Relaxed structures from a DFT study of Ni at the coincidence interface of Ru(0001) with β-Si3N4(0001)

They can include metastable forms and reference structures, such as a clean host or a free molecule. Learned potentials proposed many of the starting structures, and made any amorphous part.

A periodic cell (N96NiRu149Si72), relaxed in r2SCAN with the first 67 atoms held:
318
Lattice="13.5215 0 0 -6.7608 11.71 0 0 0 24.551" pbc="T T T"
Ru 2.24 0.791 0.638
Ru 4.955 5.45 0.638
Ru -3.128 5.488 0.618
Ru -0.438 5.472 0.638
Ru 6.314 7.772 0.618
Ru -3.189 10.163 0.618
Ru 4.944 0.763 0.735
Ru -0.457 0.888 0.662
Ru -1.814 3.144 0.735
Ru 6.22 3.066 0.662
Ru 9.002 3.11 0.68
Ru 7.588 5.405 0.707
Ru -1.715 7.775 0.707
Ru 0.995 7.759 0.662
Ru 3.627 7.806 0.735
Ru -0.434 10.147 0.68
Ru -5.877 10.243 0.707
Ru 4.95 10.166 0.68
Ru 7.614 0.785 0.839
Ru 10.392 0.82 0.839
Ru 3.578 3.05 0.823
Ru 0.849 3.183 0.823
Ru 2.329 5.48 0.823
Ru -4.508 7.808 0.788
Ru 2.273 10.108 0.839
N 11.282 1.07 21.818
N 2.063 1.39 21.819
N 6.953 1.432 21.818
N 4.525 4.998 21.819
N 0.169 5.326 21.819
N 8.827 5.316 21.804
N -2.257 8.893 21.804
N 2.044 9.211 21.818
N 6.948 9.215 21.804
Si 9.543 3.704 21.879
Si -1.563 5.524 21.944
Si 5.563 6.399 21.944
Si 5.194 9.401 21.879
Si -1.219 10.318 21.879
Si -4.003 11.5 21.944
N 4.497 0.027 22.009
Si 5.221 1.648 21.953
Si -1.186 2.462 21.953
N -2.228 3.9 22.009
Si 2.723 7.603 21.953
N 4.488 7.787 22.009
N 9.013 0.001 23.216
Si 10.805 0.17 23.215
Si 7.971 1.469 23.215
N 8.974 2.833 23.203
N 2.252 3.904 23.213
Si 8.375 6.158 23.232
N -4.508 7.808 23.184
Si -2.761 8.08 23.232
Si 7.904 9.185 23.232
Si 1.502 10.075 23.215
N -0.181 10.261 23.203
N 4.724 10.329 23.203
Si 1.597 2.174 23.281
Si 4.079 4.202 23.281
Si 1.082 5.337 23.281
N -0.166 2.264 23.372
N 4.882 2.631 23.372
N -2.109 6.414 23.38
N 6.606 6.427 23.38
N 2.041 6.818 23.372
N -4.501 10.583 23.38
Ru 10.342 3.922 2.738
Ru 4.986 8.603 2.735
Ru -1.802 10.901 2.737
Ru 0.916 1.542 2.78
Ru 3.598 1.51 2.808
Ru 6.292 1.57 2.79
Ru 11.738 1.58 2.786
Ru -0.492 3.94 2.809
Ru 2.255 3.905 2.82
Ru 4.969 3.926 2.781
Ru 7.652 3.891 2.764
Ru -1.825 6.237 2.846
Ru 0.88 6.247 2.781
Ru 9.014 6.203 2.758
Ru 3.658 6.267 2.81
Ru 6.314 6.271 2.844
Ru -3.115 8.609 2.758
Ru -0.431 8.588 2.765
Ru 2.26 8.567 2.785
Ru 7.627 8.614 2.758
Ru -4.486 10.917 2.845
Ru 6.302 10.949 2.761
Ru 8.994 1.584 2.863
Ru 0.896 10.904 2.862
Ru 3.634 10.941 2.869
Ru -0.453 0.785 4.934
Ru 2.252 0.778 4.912
Ru 4.963 0.773 4.937
Ru 7.648 0.781 4.943
Ru 10.372 0.797 4.932
Ru 0.889 3.118 4.927
Ru 3.619 3.116 4.93
Ru 6.312 3.122 4.929
Ru 9.017 3.146 4.925
Ru 11.709 3.124 4.936
Ru -0.451 5.471 4.911
Ru 2.254 5.481 4.929
Ru 4.964 5.466 4.912
Ru 7.669 5.459 4.907
Ru 10.358 5.456 4.925
Ru -4.506 7.809 4.907
Ru -1.798 7.818 4.907
Ru 0.904 7.807 4.929
Ru 3.611 7.818 4.942
Ru 6.306 7.819 4.922
Ru -3.14 10.147 4.924
Ru -0.468 10.142 4.926
Ru 2.263 10.137 4.932
Ru 4.977 10.135 4.922
Ru 7.654 10.15 4.907
Ru 2.257 3.908 7.046
Ru 9.022 6.264 7.05
Ru -3.166 8.588 7.05
Ru 0.903 1.571 7.096
Ru 3.613 1.584 7.096
Ru 6.319 1.585 7.096
Ru 9.025 1.569 7.086
Ru 11.741 1.557 7.085
Ru -0.432 3.892 7.098
Ru 4.957 3.902 7.092
Ru 7.676 3.902 7.072
Ru 10.378 3.89 7.082
Ru 0.912 6.249 7.094
Ru 3.591 6.242 7.098
Ru 6.321 6.243 7.084
Ru -1.796 6.258 7.083
Ru -0.447 8.6 7.077
Ru 2.239 8.582 7.084
Ru 4.948 8.59 7.068
Ru 7.679 8.578 7.053
Ru -4.51 10.929 7.085
Ru -1.787 10.946 7.077
Ru 0.9 10.936 7.083
Ru 3.611 10.928 7.089
Ru 6.313 10.928 7.06
Ru 6.324 7.816 9.15
Ru -0.431 0.745 9.248
Ru 2.252 0.806 9.163
Ru 7.673 0.794 9.217
Ru 10.381 0.758 9.187
Ru 4.967 0.855 9.213
Ru -1.743 3.084 9.217
Ru 9.024 3.114 9.22
Ru 6.331 3.16 9.249
Ru -0.422 5.458 9.164
Ru 4.943 5.452 9.164
Ru 7.727 5.457 9.159
Ru 10.355 5.474 9.153
Ru -4.504 7.81 9.24
Ru 3.541 7.788 9.211
Ru -1.823 7.869 9.157
Ru -3.144 10.142 9.155
Ru 7.624 10.098 9.158
Ru -0.433 10.158 9.22
Ru 2.262 10.158 9.195
Ru 4.95 10.16 9.185
Ru 0.905 3.094 9.267
Ru 3.639 3.14 9.268
Ru 2.227 5.484 9.27
Ru 0.868 7.81 9.256
Ru -1.835 6.283 11.113
Ru 6.357 6.275 11.114
Ru -4.519 10.879 11.111
Ru 10.505 3.92 11.224
Ru 4.899 8.492 11.216
Ni 3.613 10.899 11.217
Ru -1.849 11.037 11.224
Ru 11.701 1.389 11.286
Ru 9.062 1.485 11.265
Ru 6.439 1.636 11.29
Ru 2.258 3.904 11.264
Ru 7.708 3.985 11.329
Ru 9.04 6.189 11.312
Ru -3.11 8.646 11.31
Ru -0.548 8.558 11.334
Ru 7.597 8.595 11.319
Ru 2.146 8.693 11.281
Ru 6.37 10.859 11.324
Ru 0.966 10.987 11.266
Ru 0.977 1.508 11.357
Ru 3.57 1.655 11.387
Ru -0.347 3.884 11.388
Ru 4.976 3.99 11.359
Ru 0.829 6.228 11.362
Ru 3.553 6.165 11.38
N 2.1 1.389 13.222
N 4.507 5.029 13.222
N 0.152 5.294 13.222
N 8.667 5.285 13.227
N -2.159 8.766 13.231
N 7 9.369 13.227
N 11.298 1.222 13.315
N 6.811 1.389 13.32
Si 5.102 1.552 13.331
Si -1.214 2.61 13.323
Si 9.377 3.722 13.312
Si -1.583 5.591 13.285
Si 5.622 6.389 13.283
Si 2.846 7.551 13.324
N 2.109 9.096 13.323
Si 5.289 9.532 13.306
Si -1.164 10.161 13.319
Si -4.051 11.448 13.283
N 11.14 3.979 13.356
N 4.62 7.883 13.354
N -2.256 11.565 13.361
N 2.25 3.902 14.519
N 2.244 11.707 14.54
Si 10.755 0.255 14.615
Si 7.912 1.388 14.625
Si 1.565 2.294 14.618
Si 3.986 4.116 14.619
Si 1.2 5.3 14.62
Si 8.274 6.205 14.639
N 9.008 7.806 14.58
Si -2.76 7.97 14.644
Si 7.991 9.245 14.641
Si 1.589 10.061 14.623
N -0.181 2.514 14.72
N 4.664 2.493 14.726
N 8.931 2.828 14.708
N -2.047 6.391 14.747
N 6.55 6.385 14.744
N 2.268 6.694 14.726
N -0.166 10.23 14.711
N 4.734 10.364 14.7
N -4.516 10.649 14.746
N 4.513 0.004 16.113
N 11.261 1.054 16.107
N 2.018 1.431 16.096
N 6.968 1.425 16.113
Si 5.218 1.624 16.144
Si -1.211 2.47 16.138
Si 9.494 3.71 16.117
N 11.26 3.892 16.11
N 4.507 4.94 16.098
N 0.224 5.338 16.098
N 8.777 5.328 16.091
Si -1.538 5.507 16.145
Si 5.532 6.383 16.144
Si 2.74 7.614 16.141
N 4.496 7.817 16.11
N -2.251 8.846 16.093
N 2.035 9.229 16.113
N 6.978 9.25 16.09
Si 5.219 9.438 16.113
Si -1.208 10.275 16.121
Si -4.008 11.532 16.145
N 9.01 0 17.527
Si 10.767 0.195 17.534
Si 7.964 1.425 17.538
Si 1.534 2.288 17.537
N 2.25 3.904 17.521
Si 4.007 4.093 17.539
Si 1.208 5.331 17.538
Si 8.292 6.191 17.528
N 9.01 7.807 17.519
Si -2.753 7.993 17.53
Si 7.969 9.237 17.528
Si 1.539 10.091 17.537
N -0.225 2.457 17.578
N 4.738 2.485 17.582
N 8.993 2.866 17.554
N -2.019 6.381 17.578
N 6.529 6.363 17.577
N 2.236 6.768 17.581
N -0.223 10.262 17.555
N 4.74 10.293 17.551
N -4.522 10.679 17.578
N 4.502 0.003 19.029
N 11.284 1.036 18.978
N 2.014 1.423 18.982
N 6.979 1.451 18.981
Si 5.218 1.621 19.027
Si -1.211 2.475 19.024
Si 9.51 3.715 18.989
N -2.253 3.905 19.028
N 4.517 4.94 18.983
N 0.22 5.349 18.983
N 8.773 5.326 18.967
Si -1.54 5.52 19.023
Si 5.545 6.38 19.022
Si 2.745 7.615 19.026
N 4.503 7.805 19.028
N -2.242 8.842 18.968
N 2.011 9.225 18.98
N 6.981 9.255 18.967
Si 5.217 9.422 18.987
Si -1.215 10.285 18.99
Si -4.014 11.523 19.022
N 9.012 0.001 20.438
Si 10.775 0.182 20.407
Si 7.975 1.437 20.407
Si 1.537 2.286 20.418
N 9.017 2.867 20.42
N 2.252 3.904 20.441
Si 4.01 4.095 20.418
Si 1.208 5.332 20.418
Si 8.295 6.195 20.397
N 9.012 7.808 20.417
Si -2.754 7.993 20.398
Si 7.974 9.235 20.396
Si 1.527 10.094 20.407
N -0.232 10.281 20.42
N 4.732 10.274 20.419
N -0.219 2.462 20.469
N 4.735 2.486 20.471
N -2.031 6.382 20.467
N 6.538 6.374 20.466
N 2.238 6.764 20.47
N -4.514 10.667 20.466

A slab (N96NiRu149Si72), relaxed in r2SCAN with the first 67 atoms held:
318
Lattice="13.5215 0 0 -6.7608 11.71 0 0 0 35.77" pbc="T T F"
N 11.282 1.07 15.294
N 2.063 1.39 15.295
N 6.953 1.432 15.294
N 4.525 4.998 15.295
N 0.169 5.326 15.295
N 8.827 5.316 15.28
N -2.257 8.893 15.28
N 2.044 9.211 15.294
N 6.948 9.215 15.28
Si 5.221 1.648 15.429
Si -1.186 2.462 15.429
Si 9.543 3.704 15.356
Si -1.563 5.524 15.421
Si 5.563 6.399 15.421
Si 2.723 7.604 15.429
Si 5.194 9.401 15.356
Si -1.219 10.318 15.356
Si -4.003 11.5 15.421
N 4.496 0.027 15.486
N -2.228 3.9 15.486
N 4.488 7.787 15.486
N 9.013 0.001 16.692
Si 10.805 0.17 16.692
Si 7.971 1.469 16.692
N 8.974 2.833 16.679
N 2.252 3.904 16.69
Si 8.375 6.158 16.708
N -4.508 7.808 16.66
Si -2.761 8.08 16.708
Si 7.904 9.185 16.708
Si 1.502 10.075 16.692
N -0.181 10.261 16.679
N 4.724 10.329 16.679
Si 1.597 2.174 16.758
N -0.166 2.264 16.848
N 4.882 2.631 16.848
Si 4.079 4.202 16.758
Si 1.082 5.337 16.758
N 2.041 6.818 16.848
N -2.109 6.414 16.856
N 6.606 6.427 16.856
N -4.501 10.583 16.856
Ru -3.128 5.488 18.645
Ru 6.313 7.772 18.645
Ru -3.189 10.163 18.645
Ru 2.24 0.791 18.666
Ru -0.457 0.888 18.69
Ru 6.22 3.066 18.69
Ru 9.002 3.11 18.708
Ru 4.955 5.45 18.666
Ru 7.588 5.405 18.734
Ru -0.438 5.472 18.666
Ru -1.716 7.775 18.734
Ru 0.995 7.76 18.69
Ru -0.434 10.147 18.708
Ru -5.877 10.243 18.734
Ru 4.95 10.166 18.708
Ru 4.944 0.763 18.763
Ru 3.578 3.05 18.85
Ru -1.814 3.144 18.763
Ru 0.849 3.183 18.85
Ru 2.329 5.48 18.85
Ru -4.508 7.808 18.815
Ru 3.627 7.806 18.763
Ru 7.614 0.785 18.866
Ru 10.392 0.82 18.866
Ru 2.272 10.108 18.866
N 4.504 0.002 6.5
N -2.253 3.906 6.499
N 4.506 7.806 6.499
N 11.257 1.063 6.699
N 2.049 1.436 6.705
N 6.972 1.413 6.699
N 4.492 4.963 6.705
N 0.216 5.314 6.705
N 8.81 5.338 6.693
N -2.267 8.867 6.693
N 2.051 9.237 6.699
N 6.976 9.219 6.693
Si 2.808 0.047 6.944
Si 5.39 1.45 6.945
Si 12.08 2.415 6.944
Si 9.57 3.948 6.933
Si -1.367 5.352 6.944
Si 5.316 6.315 6.944
Si 2.81 7.849 6.945
Si 5.392 9.256 6.933
Si -1.444 10.22 6.933
Si 10.762 0.188 8.048
Si 7.978 1.423 8.048
Si 8.298 6.202 8.044
Si -2.76 7.992 8.044
Si 7.979 9.23 8.044
Si 1.539 10.103 8.048
N 9.013 0.001 8.075
Si 1.538 2.298 8.057
N 9.059 2.851 8.139
N 2.252 3.905 8.086
Si 4.001 4.089 8.057
Si 1.219 5.326 8.057
N -4.508 7.808 8.069
N 4.697 10.246 8.139
N -0.238 10.326 8.139
N 4.696 2.439 8.154
N -0.238 2.521 8.154
N -2.063 6.343 8.15
N 6.522 6.423 8.15
N 2.3 6.753 8.154
N -4.462 10.658 8.15
N 4.505 0.001 9.552
N 11.294 1.004 9.568
N 1.978 1.429 9.575
N 7.005 1.475 9.568
Si 5.248 1.623 9.622
Si -1.221 2.451 9.622
Si 9.491 3.737 9.605
N -2.255 3.905 9.552
N 4.533 4.905 9.575
N 8.739 5.333 9.562
N 0.246 5.38 9.575
Si -1.512 5.526 9.62
Si 5.539 6.354 9.62
Si 2.731 7.639 9.622
N 4.507 7.807 9.552
N -2.228 8.808 9.562
N 1.98 9.235 9.568
N 7.007 9.283 9.562
Si 5.249 9.43 9.606
Si -1.222 10.257 9.606
Si -4.031 11.544 9.62
N 9.013 0.001 11.018
Si 10.769 0.186 11.004
Si 7.976 1.429 11.004
Si 1.534 2.293 11.013
N -0.229 2.47 11.049
N 4.736 2.473 11.049
N 9.011 2.868 11.026
N 2.252 3.905 11.024
Si 4.007 4.088 11.013
Si 1.216 5.333 11.013
Si 8.294 6.198 10.998
N -2.024 6.376 11.046
N 6.531 6.372 11.046
N 2.251 6.771 11.049
N -4.508 7.808 11.004
Si -2.754 7.99 10.998
Si 7.979 9.236 10.998
Si 1.534 10.099 11.004
N -0.229 10.276 11.026
N 4.736 10.279 11.026
N -4.511 10.676 11.046
N 11.289 1.031 12.449
N 6.984 1.457 12.449
N 8.771 5.327 12.44
N -2.239 8.838 12.44
N 2.007 9.226 12.449
N 6.986 9.258 12.44
N 4.503 0.003 12.496
N 2.009 1.422 12.458
Si 5.223 1.619 12.5
Si -1.212 2.475 12.5
Si 9.512 3.72 12.466
N -2.252 3.906 12.496
N 4.524 4.935 12.458
N 0.224 5.357 12.458
Si -1.535 5.52 12.496
Si 5.546 6.377 12.496
Si 2.747 7.62 12.5
N 4.506 7.804 12.496
Si 5.224 9.419 12.466
Si -1.218 10.284 12.466
Si -4.014 11.527 12.496
N 9.013 0.001 13.916
Si 10.776 0.182 13.882
Si 7.975 1.437 13.882
Si 1.538 2.287 13.895
N -0.219 2.464 13.943
N 4.735 2.485 13.943
N 9.019 2.868 13.893
N 2.252 3.905 13.923
Si 4.011 4.094 13.894
Si 1.209 5.333 13.895
Si 8.296 6.196 13.872
N -2.031 6.381 13.939
N 6.539 6.376 13.939
N 2.241 6.765 13.943
N -4.508 7.808 13.895
Si -2.753 7.993 13.872
Si 7.975 9.235 13.872
Si 1.528 10.094 13.882
N -0.233 10.283 13.893
N 4.732 10.273 13.893
N -4.511 10.667 13.939
Ru 0.914 1.539 20.808
Ru 3.59 1.502 20.829
Ru 6.286 1.566 20.817
Ru 11.733 1.576 20.817
Ru -0.495 3.942 20.829
Ru 4.968 3.926 20.805
Ru 7.648 3.887 20.792
Ru 10.34 3.92 20.769
Ru 0.873 6.242 20.806
Ru 9.008 6.203 20.789
Ru 3.66 6.261 20.827
Ru -3.118 8.602 20.792
Ru -0.434 8.584 20.795
Ru 2.26 8.562 20.819
Ru 4.985 8.6 20.767
Ru 7.627 8.61 20.788
Ru -1.807 10.896 20.767
Ru 6.304 10.945 20.794
Ru 8.99 1.58 20.888
Ru 2.252 3.902 20.854
Ru -1.829 6.235 20.871
Ru 6.311 6.271 20.878
Ru -4.49 10.912 20.87
Ru 0.893 10.898 20.888
Ru 3.634 10.936 20.889
Ru 2.247 0.774 22.945
Ru 3.617 3.111 22.948
Ru -0.457 5.472 22.944
Ru 2.255 5.483 22.947
Ru 4.962 5.464 22.944
Ru 7.665 5.46 22.939
Ru 10.348 5.46 22.946
Ru -1.803 7.811 22.941
Ru 6.311 7.826 22.946
Ru -3.145 10.14 22.947
Ru 7.656 10.15 22.941
Ru 4.961 0.765 22.965
Ru 7.645 0.777 22.959
Ru 10.37 0.797 22.959
Ru 13.065 0.785 22.956
Ru 0.882 3.118 22.95
Ru 6.306 3.118 22.96
Ru 9.012 3.145 22.953
Ru 11.701 3.128 22.965
Ru 0.906 7.809 22.954
Ru 3.615 7.818 22.972
Ru 9.013 7.807 22.966
Ru -0.471 10.138 22.955
Ru 2.265 10.141 22.958
Ru 4.976 10.142 22.955
Ru 0.904 1.561 25.113
Ru 3.601 1.561 25.11
Ru 6.306 1.562 25.117
Ru 9.011 1.562 25.114
Ru 11.72 1.56 25.117
Ru -0.451 3.906 25.111
Ru 2.252 3.902 25.092
Ru 4.95 3.903 25.107
Ru 7.662 3.904 25.104
Ru 10.361 3.906 25.116
Ru -1.808 6.243 25.116
Ru 0.9 6.24 25.112
Ru 3.604 6.238 25.107
Ru 6.31 6.247 25.108
Ru 9.012 6.24 25.1
Ru -3.155 8.585 25.106
Ru -0.453 8.584 25.106
Ru 2.25 8.581 25.118
Ru 4.962 8.591 25.11
Ru 7.659 8.591 25.099
Ru -4.508 10.924 25.117
Ru -1.806 10.923 25.111
Ru 0.9 10.925 25.114
Ru 3.605 10.928 25.116
Ru 6.311 10.928 25.113
Ru -0.45 0.783 27.248
Ru 2.256 0.777 27.242
Ru 4.955 0.776 27.25
Ru 7.661 0.778 27.24
Ru 10.361 0.776 27.246
Ru 0.896 3.119 27.242
Ru 3.603 3.12 27.244
Ru 6.306 3.123 27.241
Ru 9.012 3.123 27.244
Ru -0.452 5.466 27.242
Ru 2.252 5.46 27.244
Ru 4.977 5.473 27.214
Ru 7.642 5.474 27.217
Ru 10.362 5.461 27.246
Ru -1.806 7.805 27.241
Ru 0.897 7.802 27.25
Ru 3.607 7.802 27.245
Ru 6.311 7.784 27.22
Ru 9.011 7.804 27.246
Ru -3.156 10.143 27.242
Ru -0.452 10.144 27.246
Ru 2.251 10.146 27.242
Ru 4.959 10.149 27.245
Ru 7.659 10.145 27.244
Ru -1.802 3.12 27.252
Ru 0.903 1.558 29.292
Ru 3.62 1.583 29.288
Ru 6.309 1.555 29.289
Ru 8.997 1.584 29.289
Ru 11.714 1.553 29.291
Ru -0.453 3.906 29.292
Ru 2.246 3.895 29.281
Ru 4.952 3.911 29.278
Ru 7.662 3.913 29.277
Ru 10.369 3.898 29.288
Ru -1.838 6.242 29.295
Ru 0.937 6.242 29.29
Ru 3.611 6.233 29.278
Ni 6.305 6.239 29.265
Ru 9.005 6.233 29.28
Ru -3.153 8.585 29.292
Ru -0.454 8.584 29.288
Ru 2.246 8.585 29.289
Ru 4.974 8.581 29.278
Ru 7.645 8.581 29.28
Ru -4.525 10.902 29.294
Ru -1.805 10.925 29.289
Ru 0.9 10.928 29.289
Ru 3.618 10.901 29.289
Ru 6.31 10.934 29.288

A slab (N96NiRu149Si72, net moment 1 μB), relaxed in r2SCAN with the first 67 atoms held:
318
Lattice="13.5215 0 0 -6.7608 11.71 0 0 0 35.77" pbc="T T F"
N 11.282 1.07 15.294
N 2.063 1.39 15.295
N 6.953 1.432 15.294
N 4.525 4.998 15.295
N 0.169 5.326 15.295
N 8.827 5.316 15.28
N -2.257 8.893 15.28
N 2.044 9.211 15.294
N 6.948 9.215 15.28
Si 5.221 1.648 15.429
Si -1.186 2.462 15.429
Si 9.543 3.704 15.356
Si -1.563 5.524 15.421
Si 5.563 6.399 15.421
Si 2.723 7.604 15.429
Si 5.194 9.401 15.356
Si -1.219 10.318 15.356
Si -4.003 11.5 15.421
N 4.496 0.027 15.486
N -2.228 3.9 15.486
N 4.488 7.787 15.486
N 9.013 0.001 16.692
Si 10.805 0.17 16.692
Si 7.971 1.469 16.692
N 8.974 2.833 16.679
N 2.252 3.904 16.69
Si 8.375 6.158 16.708
N -4.508 7.808 16.66
Si -2.761 8.08 16.708
Si 7.904 9.185 16.708
Si 1.502 10.075 16.692
N -0.181 10.261 16.679
N 4.724 10.329 16.679
Si 1.597 2.174 16.758
N -0.166 2.264 16.848
N 4.882 2.631 16.848
Si 4.079 4.202 16.758
Si 1.082 5.337 16.758
N 2.041 6.818 16.848
N -2.109 6.414 16.856
N 6.606 6.427 16.856
N -4.501 10.583 16.856
Ru -3.128 5.488 18.645
Ru 6.313 7.772 18.645
Ru -3.189 10.163 18.645
Ru 2.24 0.791 18.666
Ru -0.457 0.888 18.69
Ru 6.22 3.066 18.69
Ru 9.002 3.11 18.708
Ru 4.955 5.45 18.666
Ru 7.588 5.405 18.734
Ru -0.438 5.472 18.666
Ru -1.716 7.775 18.734
Ru 0.995 7.76 18.69
Ru -0.434 10.147 18.708
Ru -5.877 10.243 18.734
Ru 4.95 10.166 18.708
Ru 4.944 0.763 18.763
Ru 3.578 3.05 18.85
Ru -1.814 3.144 18.763
Ru 0.849 3.183 18.85
Ru 2.329 5.48 18.85
Ru -4.508 7.808 18.815
Ru 3.627 7.806 18.763
Ru 7.614 0.785 18.866
Ru 10.392 0.82 18.866
Ru 2.272 10.108 18.866
N 4.504 0.002 6.499
N -2.253 3.906 6.499
N 4.506 7.806 6.499
N 11.256 1.064 6.7
N 2.05 1.436 6.706
N 6.972 1.413 6.699
N 4.492 4.964 6.706
N 0.216 5.315 6.706
N 8.81 5.338 6.694
N -2.267 8.867 6.694
N 2.052 9.238 6.7
N 6.976 9.219 6.694
Si 2.809 0.046 6.944
Si 5.39 1.45 6.945
Si 12.079 2.416 6.946
Si 9.57 3.949 6.933
Si -1.367 5.353 6.944
Si 5.316 6.316 6.944
Si 2.81 7.849 6.945
Si 5.393 9.256 6.933
Si -1.444 10.22 6.933
Si 10.762 0.187 8.049
Si 7.978 1.423 8.049
Si 8.298 6.202 8.045
Si -2.76 7.992 8.045
Si 7.98 9.23 8.045
Si 1.539 10.104 8.049
N 9.013 0.001 8.077
Si 1.538 2.299 8.057
N 9.059 2.851 8.139
N 2.252 3.905 8.085
Si 4.001 4.089 8.058
Si 1.219 5.327 8.057
N -4.508 7.808 8.071
N 4.697 10.247 8.139
N -0.239 10.326 8.139
N 4.696 2.44 8.154
N -0.238 2.521 8.154
N -2.063 6.343 8.151
N 6.522 6.423 8.151
N 2.299 6.754 8.154
N -4.462 10.658 8.15
N 4.506 0.001 9.552
N 11.294 1.003 9.568
N 1.979 1.429 9.576
N 7.005 1.476 9.568
Si 5.248 1.623 9.623
Si -1.221 2.452 9.623
Si 9.491 3.737 9.606
N -2.255 3.905 9.552
N 4.533 4.905 9.576
N 8.739 5.333 9.562
N 0.246 5.38 9.576
Si -1.512 5.527 9.621
Si 5.539 6.354 9.621
Si 2.73 7.639 9.623
N 4.506 7.808 9.552
N -2.227 8.808 9.562
N 1.98 9.235 9.568
N 7.007 9.283 9.562
Si 5.249 9.43 9.606
Si -1.222 10.257 9.606
Si -4.03 11.544 9.621
N 9.013 0.001 11.019
Si 10.769 0.185 11.005
Si 7.976 1.43 11.005
Si 1.534 2.293 11.014
N -0.229 2.47 11.049
N 4.736 2.473 11.049
N 9.012 2.868 11.027
N 2.252 3.905 11.024
Si 4.007 4.088 11.013
Si 1.216 5.333 11.013
Si 8.294 6.198 10.998
N -2.024 6.376 11.046
N 6.531 6.373 11.046
N 2.251 6.771 11.049
N -4.508 7.808 11.004
Si -2.755 7.99 10.998
Si 7.979 9.236 10.998
Si 1.534 10.099 11.005
N -0.229 10.277 11.027
N 4.736 10.279 11.026
N -4.51 10.675 11.046
N 11.288 1.031 12.45
N 6.984 1.457 12.45
N 8.771 5.327 12.44
N -2.239 8.839 12.44
N 2.007 9.226 12.45
N 6.986 9.258 12.44
N 4.503 0.003 12.497
N 2.009 1.422 12.458
Si 5.223 1.619 12.5
Si -1.212 2.475 12.5
Si 9.512 3.72 12.467
N -2.252 3.907 12.497
N 4.524 4.935 12.458
N 0.224 5.357 12.458
Si -1.535 5.52 12.497
Si 5.545 6.377 12.497
Si 2.747 7.62 12.5
N 4.506 7.804 12.497
Si 5.224 9.419 12.467
Si -1.218 10.284 12.467
Si -4.014 11.527 12.497
N 9.013 0.001 13.917
Si 10.776 0.182 13.882
Si 7.976 1.437 13.882
Si 1.538 2.287 13.895
N -0.219 2.465 13.943
N 4.735 2.485 13.943
N 9.019 2.868 13.894
N 2.252 3.905 13.923
Si 4.011 4.094 13.894
Si 1.209 5.333 13.895
Si 8.296 6.196 13.872
N -2.031 6.381 13.94
N 6.539 6.376 13.94
N 2.241 6.765 13.943
N -4.508 7.808 13.895
Si -2.753 7.993 13.872
Si 7.976 9.235 13.872
Si 1.528 10.094 13.882
N -0.233 10.283 13.894
N 4.732 10.273 13.894
N -4.511 10.667 13.939
Ru 0.915 1.537 20.807
Ru 3.59 1.501 20.83
Ru 6.286 1.565 20.815
Ru 11.734 1.574 20.816
Ru -0.494 3.941 20.834
Ru 4.968 3.925 20.808
Ru 7.648 3.887 20.795
Ru 10.34 3.919 20.768
Ru 0.873 6.241 20.807
Ru 9.008 6.202 20.79
Ru 3.661 6.26 20.828
Ru -3.118 8.604 20.791
Ru -0.434 8.584 20.795
Ru 2.259 8.562 20.817
Ru 4.984 8.6 20.769
Ru 7.627 8.61 20.791
Ru -1.807 10.896 20.767
Ru 6.304 10.944 20.792
Ru 8.991 1.579 20.888
Ru 2.251 3.901 20.854
Ru -1.828 6.234 20.871
Ru 6.312 6.27 20.871
Ru -4.492 10.912 20.876
Ru 0.894 10.897 20.888
Ru 3.634 10.937 20.894
Ru 2.247 0.777 22.948
Ru 3.618 3.111 22.948
Ru -0.457 5.471 22.946
Ru 2.256 5.481 22.947
Ru 4.963 5.465 22.944
Ru 7.665 5.461 22.939
Ru 10.348 5.458 22.945
Ru -1.802 7.811 22.94
Ru 6.311 7.823 22.947
Ru -3.143 10.14 22.949
Ru 7.653 10.148 22.943
Ru 4.961 0.764 22.964
Ru 7.646 0.776 22.957
Ru 10.368 0.799 22.961
Ru 13.066 0.782 22.962
Ru 0.887 3.115 22.952
Ru 6.306 3.117 22.953
Ru 9.011 3.144 22.953
Ru 11.697 3.126 22.967
Ru 0.906 7.809 22.953
Ru 3.616 7.819 22.964
Ru 9.012 7.807 22.958
Ru -0.471 10.137 22.954
Ru 2.265 10.14 22.959
Ru 4.979 10.138 22.958
Ru 0.888 1.552 25.096
Ru 3.602 1.561 25.107
Ru 6.306 1.559 25.119
Ru 9.011 1.563 25.111
Ru 11.736 1.552 25.1
Ru -0.451 3.905 25.108
Ru 2.255 3.899 25.086
Ru 4.954 3.902 25.11
Ru 7.658 3.903 25.107
Ru 10.358 3.903 25.109
Ru -1.808 6.242 25.113
Ru 0.899 6.238 25.109
Ru 3.603 6.241 25.114
Ru 6.31 6.245 25.114
Ru 9.013 6.243 25.108
Ru -3.155 8.583 25.1
Ru -0.453 8.582 25.109
Ru 2.251 8.58 25.113
Ru 4.963 8.585 25.111
Ru 7.659 8.585 25.1
Ru -4.506 10.922 25.114
Ru -1.805 10.922 25.111
Ru 0.902 10.924 25.114
Ru 3.603 10.927 25.113
Ru 6.314 10.943 25.095
Ni -0.449 0.776 27.211
Ru 2.244 0.778 27.229
Ru 7.679 0.775 27.241
Ru 10.374 0.777 27.233
Ru 0.895 3.109 27.233
Ru 3.604 3.116 27.241
Ru 6.307 3.121 27.25
Ru 9.011 3.119 27.241
Ru 11.721 3.111 27.241
Ru 2.243 5.445 27.241
Ru 10.372 5.447 27.243
Ru -0.453 5.463 27.234
Ru 4.957 5.459 27.238
Ru 7.661 5.461 27.241
Ru -1.812 7.8 27.239
Ru 0.904 7.797 27.248
Ru 6.311 7.805 27.242
Ru -3.154 10.139 27.242
Ru -0.452 10.148 27.241
Ru 2.249 10.142 27.241
Ru 7.658 10.149 27.232
Ru 4.962 10.154 27.233
Ru 4.937 0.774 27.25
Ru 3.614 7.818 27.251
Ru 9.005 7.819 27.253
Ru 6.309 1.549 29.279
Ru 11.73 1.549 29.267
Ru 0.888 1.553 29.267
Ru 3.587 1.558 29.29
Ru 9.031 1.559 29.291
Ru -0.454 3.906 29.269
Ru 2.244 3.879 29.281
Ru 4.964 3.903 29.288
Ru 7.651 3.906 29.288
Ru 10.372 3.882 29.288
Ru -1.802 6.241 29.294
Ru 0.902 6.239 29.288
Ru 3.597 6.246 29.278
Ru 6.307 6.225 29.293
Ru 9.02 6.245 29.279
Ru -3.154 8.582 29.291
Ru -0.454 8.582 29.282
Ru 2.248 8.579 29.288
Ru 4.97 8.6 29.289
Ru 7.651 8.598 29.291
Ru -4.504 10.924 29.276
Ru -1.804 10.921 29.289
Ru 0.9 10.924 29.29
Ru 3.598 10.923 29.271
Ru 6.31 10.934 29.265
